Relaxed structures from a DFT study of CF4 adsorbed on hydroxylated anatase TiO2(001), with 4.7 terminal OH per nm²

They can include metastable forms and reference structures, such as a clean host or a free molecule. Learned potentials proposed many of the starting structures, and made any amorphous part.

A slab (CF4H12O78Ti36), relaxed in r2SCAN+rVV10 with the first 63 atoms held:
131
Lattice="11.3252 0 0 0 11.3252 0 0 0 29" pbc="T T F"
H 8.209 0.358 5
H 1.219 0.565 5.51
H 5.074 3.08 5.616
O 7.602 0.597 5.709
H 11.316 2.146 5.725
O 0.296 0.587 5.818
O 3.492 0.589 5.821
H 3.692 1.567 5.768
H 7.426 2.144 5.76
O 11.254 3.138 5.788
O 4.137 3.077 5.883
O 7.269 3.125 5.881
O 0.017 5.879 6.621
O 3.733 5.895 6.627
O 7.56 5.909 6.598
O 11.28 9.149 6.622
O 3.805 9.166 6.598
O 7.571 9.197 6.658
Ti 11.31 4.165 7.205
Ti 3.755 10.856 7.22
Ti 7.536 10.867 7.233
Ti 3.772 4.221 7.28
Ti 7.527 4.213 7.252
Ti 11.322 10.812 7.269
Ti -0.001 7.499 7.414
Ti 3.772 7.538 7.405
Ti 7.549 7.511 7.417
O 9.453 11.131 7.65
O 5.666 11.151 7.643
O 1.909 3.917 7.657
O 9.411 4.004 7.693
O 5.644 4.198 7.778
O 5.663 7.532 7.775
O 9.434 7.519 7.785
O 1.884 7.566 7.78
O 1.871 10.9 7.752
O 3.765 3.738 9.233
O 7.541 3.722 9.218
O 11.323 3.737 9.187
O 7.551 11.246 9.197
O 11.315 11.25 9.237
O 3.781 11.277 9.204
O 3.774 7.502 9.328
O 7.546 7.479 9.333
O 11.324 7.494 9.337
Ti 1.874 3.714 9.639
Ti 9.431 3.734 9.633
Ti 5.655 11.305 9.639
Ti 9.438 11.298 9.65
Ti 5.659 3.75 9.663
Ti 1.887 7.501 9.727
Ti 5.658 7.518 9.728
Ti 9.437 7.51 9.728
Ti 1.89 11.271 9.658
O 1.877 1.839 10.058
O 5.665 1.846 10.059
O 9.434 1.844 10.06
O 1.883 5.615 10.093
O 5.657 5.631 10.125
O 9.435 5.617 10.103
O 1.894 9.389 10.119
O 5.66 9.404 10.093
O 9.427 9.398 10.096
O 5.648 11.287 11.607
O 9.439 11.295 11.636
O 1.871 3.721 11.671
O 5.666 3.722 11.694
O 9.431 3.723 11.68
O 1.887 7.511 11.67
O 5.656 7.516 11.698
O 9.43 7.507 11.687
O 1.882 11.294 11.657
Ti 1.884 9.413 12.039
Ti 5.654 9.409 12.03
Ti 9.429 9.413 12.028
Ti 5.652 1.83 12.082
Ti 1.886 1.861 12.106
Ti 9.43 1.863 12.097
Ti 1.881 5.612 12.096
Ti 5.667 5.589 12.126
Ti 9.434 5.6 12.127
O 3.768 9.412 12.435
O 7.543 9.404 12.421
O 11.32 9.38 12.427
O 3.762 1.84 12.534
O 7.552 1.813 12.508
O 11.315 1.808 12.549
O 3.776 5.612 12.53
O 11.323 5.596 12.541
O 7.541 5.617 12.576
O 5.668 1.446 13.979
O 1.894 6.042 13.989
O 1.878 9.423 13.993
O 9.432 9.431 13.972
O 5.658 9.469 13.979
O 1.881 1.719 14.093
O 9.413 1.697 14.093
O 5.631 5.792 14.114
O 9.453 5.868 14.069
Ti 7.543 9.398 14.343
Ti 11.316 9.403 14.341
Ti 3.77 9.432 14.356
Ti 0.005 1.436 14.516
Ti 3.788 1.421 14.518
Ti 7.541 1.385 14.477
Ti 0.01 6.092 14.51
Ti 3.77 6.102 14.482
Ti 7.556 6.053 14.558
O 3.806 7.781 15.12
O 7.528 7.772 15.127
O 11.3 7.794 15.146
O 7.58 11.049 15.135
O 11.309 11.096 15.096
O 3.732 11.063 15.16
O 4.072 2.493 15.905
O 7.201 2.494 15.907
O 0.249 5.024 15.9
O 3.416 4.973 15.898
O 11.287 2.485 16.041
H 3.858 3.469 15.973
H 0.102 4.042 16.018
H 7.544 4.053 16.046
O 7.613 5.043 15.991
H 6.264 2.492 16.177
H 2.48 4.974 16.166
H 10.79 2.175 16.805
F 9.417 9.654 17.065
F 9.371 0.466 17.441
C 9.064 10.592 17.933
F 7.766 10.528 18.153
F 9.721 10.411 19.065

A slab (CF4H12O78Ti36), relaxed in r2SCAN+rVV10 with the first 63 atoms held:
131
Lattice="11.3252 0 0 0 11.3252 0 0 0 29" pbc="T T F"
H 8.209 0.358 5
H 1.219 0.565 5.51
H 5.074 3.08 5.616
O 7.602 0.597 5.709
H 11.316 2.146 5.725
O 0.296 0.587 5.818
O 3.492 0.589 5.821
H 3.692 1.567 5.768
H 7.426 2.144 5.76
O 11.254 3.138 5.788
O 4.137 3.077 5.883
O 7.269 3.125 5.881
O 0.017 5.879 6.621
O 3.733 5.895 6.627
O 7.56 5.909 6.598
O 11.28 9.149 6.622
O 3.805 9.166 6.598
O 7.571 9.197 6.658
Ti 11.31 4.165 7.205
Ti 3.755 10.856 7.22
Ti 7.536 10.867 7.233
Ti 3.772 4.221 7.28
Ti 7.527 4.213 7.252
Ti 11.322 10.812 7.269
Ti -0.001 7.499 7.414
Ti 3.772 7.538 7.405
Ti 7.549 7.511 7.417
O 9.453 11.131 7.65
O 5.666 11.151 7.643
O 1.909 3.917 7.657
O 9.411 4.004 7.693
O 5.644 4.198 7.778
O 5.663 7.532 7.775
O 9.434 7.519 7.785
O 1.884 7.566 7.78
O 1.871 10.9 7.752
O 3.765 3.738 9.233
O 7.541 3.722 9.218
O 11.323 3.737 9.187
O 7.551 11.246 9.197
O 11.315 11.25 9.237
O 3.781 11.277 9.204
O 3.774 7.502 9.328
O 7.546 7.479 9.333
O 11.324 7.494 9.337
Ti 1.874 3.714 9.639
Ti 9.431 3.734 9.633
Ti 5.655 11.305 9.639
Ti 9.438 11.298 9.65
Ti 5.659 3.75 9.663
Ti 1.887 7.501 9.727
Ti 5.658 7.518 9.728
Ti 9.437 7.51 9.728
Ti 1.89 11.271 9.658
O 1.877 1.839 10.058
O 5.665 1.846 10.059
O 9.434 1.844 10.06
O 1.883 5.615 10.093
O 5.657 5.631 10.125
O 9.435 5.617 10.103
O 1.894 9.389 10.119
O 5.66 9.404 10.093
O 9.427 9.398 10.096
O 5.647 11.288 11.609
O 9.44 11.294 11.636
O 1.872 3.721 11.671
O 5.667 3.722 11.694
O 9.431 3.723 11.68
O 1.887 7.511 11.671
O 5.657 7.516 11.698
O 9.43 7.507 11.687
O 1.883 11.294 11.656
Ti 1.884 9.413 12.039
Ti 5.655 9.409 12.03
Ti 9.429 9.413 12.028
Ti 5.653 1.831 12.084
Ti 1.887 1.861 12.105
Ti 9.43 1.863 12.096
Ti 1.882 5.612 12.097
Ti 5.668 5.59 12.126
Ti 9.434 5.6 12.127
O 3.768 9.411 12.435
O 7.543 9.404 12.42
O 11.32 9.379 12.426
O 3.762 1.838 12.536
O 7.553 1.809 12.508
O 11.316 1.807 12.546
O -0.001 5.595 12.541
O 3.777 5.612 12.531
O 7.542 5.616 12.576
O 5.67 1.467 13.987
O 1.896 6.038 13.99
O 1.878 9.428 13.993
O 9.431 9.431 13.972
O 5.658 9.467 13.979
O 1.879 1.723 14.095
O 9.415 1.698 14.092
O 5.633 5.796 14.113
O 9.454 5.869 14.068
Ti 7.543 9.398 14.343
Ti 11.315 9.403 14.34
Ti 3.77 9.434 14.355
Ti 0.008 1.437 14.511
Ti 3.788 1.426 14.523
Ti 7.545 1.385 14.478
Ti 0.012 6.091 14.51
Ti 3.771 6.103 14.483
Ti 7.558 6.055 14.558
O 3.804 7.783 15.119
O 7.531 7.773 15.129
O 11.305 7.794 15.145
O 7.575 11.05 15.132
O 11.304 11.097 15.095
O 3.736 11.065 15.158
O 4.055 2.49 15.917
O 7.233 2.491 15.92
O 0.248 5.026 15.903
O 3.424 4.978 15.903
O 11.274 2.488 16.036
H 3.855 3.468 15.982
H 0.103 4.043 16.015
H 7.555 4.053 16.045
O 7.615 5.044 15.99
H 6.306 2.477 16.217
H 2.49 4.983 16.179
H 10.694 2.208 16.754
F 9.532 9.655 17.066
F 9.415 0.46 17.467
C 9.82 10.607 17.941
F 11.125 10.645 18.142
F 9.198 10.364 19.078

A slab (CF4H12O78Ti36), relaxed in r2SCAN+rVV10 with the first 63 atoms held:
131
Lattice="11.3252 0 0 0 11.3252 0 0 0 29" pbc="T T F"
H 8.209 0.358 5
H 1.219 0.565 5.51
H 5.074 3.08 5.616
O 7.602 0.597 5.709
H 11.316 2.146 5.725
O 0.296 0.587 5.818
O 3.492 0.589 5.821
H 3.692 1.567 5.768
H 7.426 2.144 5.76
O 11.254 3.138 5.788
O 4.137 3.077 5.883
O 7.269 3.125 5.881
O 0.017 5.879 6.621
O 3.733 5.895 6.627
O 7.56 5.909 6.598
O 11.28 9.149 6.622
O 3.805 9.166 6.598
O 7.571 9.197 6.658
Ti 11.31 4.165 7.205
Ti 3.755 10.856 7.22
Ti 7.536 10.867 7.233
Ti 3.772 4.221 7.28
Ti 7.527 4.213 7.252
Ti 11.322 10.812 7.269
Ti -0.001 7.499 7.414
Ti 3.772 7.538 7.405
Ti 7.549 7.511 7.417
O 9.453 11.131 7.65
O 5.666 11.151 7.643
O 1.909 3.917 7.657
O 9.411 4.004 7.693
O 5.644 4.198 7.778
O 5.663 7.532 7.775
O 9.434 7.519 7.785
O 1.884 7.566 7.78
O 1.871 10.9 7.752
O 3.765 3.738 9.233
O 7.541 3.722 9.218
O 11.323 3.737 9.187
O 7.551 11.246 9.197
O 11.315 11.25 9.237
O 3.781 11.277 9.204
O 3.774 7.502 9.328
O 7.546 7.479 9.333
O 11.324 7.494 9.337
Ti 1.874 3.714 9.639
Ti 9.431 3.734 9.633
Ti 5.655 11.305 9.639
Ti 9.438 11.298 9.65
Ti 5.659 3.75 9.663
Ti 1.887 7.501 9.727
Ti 5.658 7.518 9.728
Ti 9.437 7.51 9.728
Ti 1.89 11.271 9.658
O 1.877 1.839 10.058
O 5.665 1.846 10.059
O 9.434 1.844 10.06
O 1.883 5.615 10.093
O 5.657 5.631 10.125
O 9.435 5.617 10.103
O 1.894 9.389 10.119
O 5.66 9.404 10.093
O 9.427 9.398 10.096
O 5.645 11.288 11.608
O 9.438 11.294 11.636
O 1.869 3.721 11.672
O 5.667 3.721 11.694
O 9.432 3.723 11.68
O 1.887 7.511 11.671
O 5.656 7.517 11.698
O 9.43 7.508 11.687
O 1.884 11.294 11.656
Ti 1.884 9.413 12.039
Ti 5.654 9.409 12.031
Ti 9.428 9.413 12.029
Ti 5.653 1.83 12.083
Ti 1.885 1.861 12.106
Ti 9.43 1.863 12.096
Ti 1.881 5.612 12.097
Ti 5.668 5.589 12.125
Ti 9.433 5.6 12.126
O 3.768 9.412 12.437
O 7.542 9.406 12.421
O 11.32 9.382 12.426
O 3.761 1.842 12.536
O 7.553 1.809 12.507
O 11.316 1.804 12.549
O 3.776 5.611 12.529
O 11.324 5.596 12.54
O 7.542 5.617 12.574
O 5.67 1.452 13.982
O 1.895 6.037 13.992
O 1.877 9.426 13.991
O 9.432 9.432 13.973
O 5.658 9.472 13.98
O 1.878 1.72 14.096
O 9.414 1.701 14.092
O 5.633 5.794 14.111
O 9.452 5.863 14.067
Ti 7.542 9.401 14.344
Ti 11.317 9.403 14.341
Ti 3.769 9.436 14.357
Ti 0.004 1.434 14.516
Ti 3.788 1.426 14.52
Ti 7.543 1.383 14.477
Ti 0.009 6.089 14.508
Ti 3.772 6.102 14.48
Ti 7.557 6.055 14.557
O 3.807 7.781 15.117
O 7.531 7.774 15.126
O 11.292 7.792 15.14
O 7.588 11.051 15.139
O 11.297 11.095 15.1
O 3.736 11.067 15.157
O 4.068 2.493 15.91
O 7.217 2.497 15.909
O 0.241 5.024 15.902
O 3.433 4.976 15.903
O 11.275 2.485 16.042
H 3.863 3.471 15.977
H 0.101 4.041 16.013
H 7.546 4.055 16.043
O 7.612 5.046 15.99
H 6.284 2.486 16.192
H 2.503 4.989 16.188
H 10.727 2.211 16.785
F 1.94 9.292 17.021
F 1.849 7.176 17.488
C 2.229 8.362 17.93
F 3.53 8.363 18.154
F 1.584 8.642 19.05
